Relaxed structures: Rb4TeSSe4

Biaxial strain was applied to Rb4TeSSe4 in the (100) plane. Positive strain is tensile. Indices refer to the conventional cell of the ordered crystal (Cm). The atoms and the rest of the lattice relaxed, so that the only stress is the imposed one.

Rb4TeSSe4 (Cm), relaxed in HSE06 (VASP):
{"group": "Cm", "cell": {"a": 11.134, "b": 7.936, "c": 8.136, "beta": 91.86}, "sites": [["Rb", "2a", 0.0849, 0, 0.9844], ["Rb", "2a", 0.1047, 0.5, 0.7199], ["Rb", "2a", 0.4021, 0, 0.1944], ["Rb", "2a", 0.4156, 0.5, 0.486], ["S", "2a", 0.201, 0.5, 0.1827], ["Se", "4b", 0.1597, 0.2715, 0.3315], ["Se", "4b", 0.342, 0.2425, 0.8284], ["Te", "2a", 0.2885, 0, 0.6357]]}

Rb4TeSSe4 (Cm), relaxed in PBEsol (VASP):
{"group": "Cm", "cell": {"a": 11.007, "b": 7.679, "c": 7.821, "beta": 91.48}, "sites": [["Rb", "2a", 0.0849, 0, 0.9831], ["Rb", "2a", 0.099, 0.5, 0.7182], ["Rb", "2a", 0.4072, 0, 0.1896], ["Rb", "2a", 0.4165, 0.5, 0.4879], ["S", "2a", 0.2071, 0.5, 0.1792], ["Se", "4b", 0.1631, 0.2609, 0.3372], ["Se", "4b", 0.3366, 0.2509, 0.8335], ["Te", "2a", 0.2857, 0, 0.6234]]}

Rb4TeSSe4 (Cm), relaxed in SCAN+rVV10 (VASP):
{"group": "Cm", "cell": {"a": 10.932, "b": 7.804, "c": 7.895, "beta": 91.02}, "sites": [["Rb", "2a", 0.0805, 0, 0.9861], ["Rb", "2a", 0.1021, 0.5, 0.7203], ["Rb", "2a", 0.404, 0, 0.1912], ["Rb", "2a", 0.4189, 0.5, 0.4861], ["S", "2a", 0.2069, 0.5, 0.1771], ["Se", "4b", 0.1614, 0.2667, 0.3342], ["Se", "4b", 0.3395, 0.247, 0.8325], ["Te", "2a", 0.2858, 0, 0.6287]]}

Rb4TeSSe4 (Cm), +0.8% biaxial strain in the (100) plane, relaxed in HSE06 (VASP):
{"group": "Cm", "cell": {"a": 11.072, "b": 7.995, "c": 8.194, "beta": 91.78}, "sites": [["Rb", "2a", 0.0835, 0, 0.9853], ["Rb", "2a", 0.1047, 0.5, 0.7188], ["Rb", "2a", 0.4022, 0, 0.1943], ["Rb", "2a", 0.4165, 0.5, 0.4878], ["S", "2a", 0.2027, 0.5, 0.1839], ["Se", "4b", 0.1605, 0.273, 0.3311], ["Se", "4b", 0.3409, 0.2406, 0.8273], ["Te", "2a", 0.2875, 0, 0.6358]]}

Rb4TeSSe4 (Cm), +0.8% biaxial strain in the (100) plane, relaxed in PBEsol (VASP):
{"group": "Cm", "cell": {"a": 10.943, "b": 7.741, "c": 7.884, "beta": 91.46}, "sites": [["Rb", "2a", 0.0835, 0, 0.9841], ["Rb", "2a", 0.0994, 0.5, 0.7174], ["Rb", "2a", 0.4069, 0, 0.1891], ["Rb", "2a", 0.4175, 0.5, 0.49], ["S", "2a", 0.2082, 0.5, 0.1812], ["Se", "4b", 0.1635, 0.2625, 0.3369], ["Se", "4b", 0.3362, 0.2485, 0.832], ["Te", "2a", 0.2852, 0, 0.6232]]}

Rb4TeSSe4 (Cm), +0.8% biaxial strain in the (100) plane, relaxed in r2SCAN (VASP):
{"group": "Cm", "cell": {"a": 10.986, "b": 7.965, "c": 8.103, "beta": 91.21}, "sites": [["Rb", "2a", 0.0808, 0, 0.9866], ["Rb", "2a", 0.1044, 0.5, 0.7183], ["Rb", "2a", 0.402, 0, 0.1924], ["Rb", "2a", 0.4185, 0.5, 0.4874], ["S", "2a", 0.205, 0.5, 0.1813], ["Se", "4b", 0.1605, 0.2706, 0.3314], ["Se", "4b", 0.3408, 0.2431, 0.8298], ["Te", "2a", 0.2866, 0, 0.6344]]}

Rb4TeSSe4 (Cm), +0.8% biaxial strain in the (100) plane, relaxed in SCAN+rVV10 (VASP):
{"group": "Cm", "cell": {"a": 10.857, "b": 7.866, "c": 7.953, "beta": 90.86}, "sites": [["Rb", "2a", 0.0788, 0, 0.9879], ["Rb", "2a", 0.1022, 0.5, 0.7194], ["Rb", "2a", 0.4042, 0, 0.1902], ["Rb", "2a", 0.4199, 0.5, 0.4885], ["S", "2a", 0.2088, 0.5, 0.1781], ["Se", "4b", 0.1623, 0.2684, 0.3335], ["Se", "4b", 0.3382, 0.2448, 0.8315], ["Te", "2a", 0.285, 0, 0.6286]]}

Rb4TeSSe4 (Cm), +1.6% biaxial strain in the (100) plane, relaxed in HSE06 (VASP):
{"group": "Cm", "cell": {"a": 11.006, "b": 8.059, "c": 8.259, "beta": 91.68}, "sites": [["Rb", "2a", 0.0819, 0, 0.9863], ["Rb", "2a", 0.1046, 0.5, 0.7178], ["Rb", "2a", 0.4024, 0, 0.1942], ["Rb", "2a", 0.4174, 0.5, 0.4893], ["S", "2a", 0.2044, 0.5, 0.1847], ["Se", "4b", 0.1616, 0.2746, 0.3304], ["Se", "4b", 0.3398, 0.2387, 0.8266], ["Te", "2a", 0.2864, 0, 0.6365]]}

Rb4TeSSe4 (Cm), +1.6% biaxial strain in the (100) plane, relaxed in PBEsol (VASP):
{"group": "Cm", "cell": {"a": 10.88, "b": 7.802, "c": 7.946, "beta": 91.41}, "sites": [["Rb", "2a", 0.0821, 0, 0.9848], ["Rb", "2a", 0.0999, 0.5, 0.7164], ["Rb", "2a", 0.4066, 0, 0.1887], ["Rb", "2a", 0.4184, 0.5, 0.4919], ["S", "2a", 0.2093, 0.5, 0.1831], ["Se", "4b", 0.1639, 0.264, 0.3367], ["Se", "4b", 0.3357, 0.2462, 0.8306], ["Te", "2a", 0.2847, 0, 0.6231]]}

Rb4TeSSe4 (Cm), +1.6% biaxial strain in the (100) plane, relaxed in r2SCAN (VASP):
{"group": "Cm", "cell": {"a": 10.915, "b": 8.028, "c": 8.167, "beta": 91.09}, "sites": [["Rb", "2a", 0.0788, 0, 0.9878], ["Rb", "2a", 0.1047, 0.5, 0.7172], ["Rb", "2a", 0.4019, 0, 0.192], ["Rb", "2a", 0.4197, 0.5, 0.489], ["S", "2a", 0.2066, 0.5, 0.1824], ["Se", "4b", 0.1613, 0.2722, 0.3309], ["Se", "4b", 0.3399, 0.2411, 0.8289], ["Te", "2a", 0.2858, 0, 0.635]]}

Rb4TeSSe4 (Cm), +1.6% biaxial strain in the (100) plane, relaxed in SCAN+rVV10 (VASP):
{"group": "Cm", "cell": {"a": 10.78, "b": 7.928, "c": 8.017, "beta": 90.63}, "sites": [["Rb", "2a", 0.0761, 0, 0.9906], ["Rb", "2a", 0.1026, 0.5, 0.7179], ["Rb", "2a", 0.4042, 0, 0.1883], ["Rb", "2a", 0.4212, 0.5, 0.4913], ["S", "2a", 0.211, 0.5, 0.1801], ["Se", "4b", 0.1629, 0.2698, 0.3329], ["Se", "4b", 0.3375, 0.2428, 0.83], ["Te", "2a", 0.2841, 0, 0.6288]]}

Rb4TeSSe4 (Cm), +2.4% biaxial strain in the (100) plane, relaxed in HSE06 (VASP):
{"group": "Cm", "cell": {"a": 10.94, "b": 8.122, "c": 8.324, "beta": 91.56}, "sites": [["Rb", "2a", 0.08, 0, 0.9871], ["Rb", "2a", 0.1047, 0.5, 0.7168], ["Rb", "2a", 0.4026, 0, 0.1942], ["Rb", "2a", 0.4184, 0.5, 0.4905], ["S", "2a", 0.2063, 0.5, 0.1855], ["Se", "4b", 0.1627, 0.2762, 0.3298], ["Se", "4b", 0.3386, 0.2369, 0.8259], ["Te", "2a", 0.2854, 0, 0.6373]]}

Rb4TeSSe4 (Cm), +2.4% biaxial strain in the (100) plane, relaxed in PBEsol (VASP):
{"group": "Cm", "cell": {"a": 10.818, "b": 7.864, "c": 8.009, "beta": 91.36}, "sites": [["Rb", "2a", 0.0805, 0, 0.9855], ["Rb", "2a", 0.1003, 0.5, 0.7155], ["Rb", "2a", 0.4063, 0, 0.1883], ["Rb", "2a", 0.4193, 0.5, 0.4937], ["S", "2a", 0.2104, 0.5, 0.1851], ["Se", "4b", 0.1643, 0.2656, 0.3365], ["Se", "4b", 0.3352, 0.244, 0.8293], ["Te", "2a", 0.2841, 0, 0.6231]]}

Rb4TeSSe4 (Cm), +2.4% biaxial strain in the (100) plane, relaxed in r2SCAN (VASP):
{"group": "Cm", "cell": {"a": 10.847, "b": 8.091, "c": 8.231, "beta": 90.95}, "sites": [["Rb", "2a", 0.0767, 0, 0.9888], ["Rb", "2a", 0.105, 0.5, 0.7159], ["Rb", "2a", 0.402, 0, 0.1917], ["Rb", "2a", 0.4207, 0.5, 0.4904], ["S", "2a", 0.2083, 0.5, 0.1835], ["Se", "4b", 0.1622, 0.2738, 0.3304], ["Se", "4b", 0.339, 0.2393, 0.828], ["Te", "2a", 0.2849, 0, 0.6357]]}

Rb4TeSSe4 (Cm), +2.4% biaxial strain in the (100) plane, relaxed in SCAN+rVV10 (VASP):
{"group": "Cm", "cell": {"a": 10.724, "b": 7.991, "c": 8.08, "beta": 90.58}, "sites": [["Rb", "2a", 0.0748, 0, 0.9913], ["Rb", "2a", 0.1034, 0.5, 0.7174], ["Rb", "2a", 0.4035, 0, 0.1883], ["Rb", "2a", 0.4219, 0.5, 0.4923], ["S", "2a", 0.2114, 0.5, 0.1811], ["Se", "4b", 0.1631, 0.2713, 0.3322], ["Se", "4b", 0.3375, 0.2411, 0.8291], ["Te", "2a", 0.2838, 0, 0.63]]}

Rb4TeSSe4 (Cm), +2.4% biaxial strain in the (100) plane, other dimensions held, relaxed in HSE06 (VASP):
{"group": "Cm", "cell": {"a": 11.142, "b": 8.122, "c": 8.324, "beta": 91.91}, "sites": [["Rb", "2a", 0.0841, 0, 0.9845], ["Rb", "2a", 0.1058, 0.5, 0.7191], ["Rb", "2a", 0.4022, 0, 0.1953], ["Rb", "2a", 0.4149, 0.5, 0.4876], ["S", "2a", 0.2017, 0.5, 0.186], ["Se", "4b", 0.1605, 0.2758, 0.3302], ["Se", "4b", 0.3411, 0.2379, 0.8258], ["Te", "2a", 0.2881, 0, 0.6383]]}

Rb4TeSSe4 (Cm), +2.4% biaxial strain in the (100) plane, other dimensions held, relaxed in PBEsol (VASP):
{"group": "Cm", "cell": {"a": 11.008, "b": 7.864, "c": 8.009, "beta": 91.52}, "sites": [["Rb", "2a", 0.0842, 0, 0.9833], ["Rb", "2a", 0.1007, 0.5, 0.717], ["Rb", "2a", 0.4063, 0, 0.1895], ["Rb", "2a", 0.4166, 0.5, 0.4911], ["S", "2a", 0.207, 0.5, 0.1858], ["Se", "4b", 0.1632, 0.2651, 0.3372], ["Se", "4b", 0.3365, 0.2451, 0.8289], ["Te", "2a", 0.2859, 0, 0.6239]]}

Rb4TeSSe4 (Cm), +2.4% biaxial strain in the (100) plane, other dimensions held, relaxed in r2SCAN (VASP):
{"group": "Cm", "cell": {"a": 11.057, "b": 8.091, "c": 8.231, "beta": 91.38}, "sites": [["Rb", "2a", 0.0813, 0, 0.9858], ["Rb", "2a", 0.1055, 0.5, 0.7182], ["Rb", "2a", 0.4017, 0, 0.1934], ["Rb", "2a", 0.4174, 0.5, 0.4877], ["S", "2a", 0.2038, 0.5, 0.1839], ["Se", "4b", 0.1604, 0.2733, 0.3307], ["Se", "4b", 0.3411, 0.2404, 0.8279], ["Te", "2a", 0.2873, 0, 0.6366]]}

Rb4TeSSe4 (Cm), +2.4% biaxial strain in the (100) plane, other dimensions held, relaxed in SCAN+rVV10 (VASP):
{"group": "Cm", "cell": {"a": 10.936, "b": 7.991, "c": 8.079, "beta": 91.08}, "sites": [["Rb", "2a", 0.0793, 0, 0.9871], ["Rb", "2a", 0.1036, 0.5, 0.7194], ["Rb", "2a", 0.4032, 0, 0.1916], ["Rb", "2a", 0.4193, 0.5, 0.4892], ["S", "2a", 0.2074, 0.5, 0.1806], ["Se", "4b", 0.1621, 0.2709, 0.3321], ["Se", "4b", 0.3386, 0.2421, 0.8297], ["Te", "2a", 0.2857, 0, 0.6312]]}
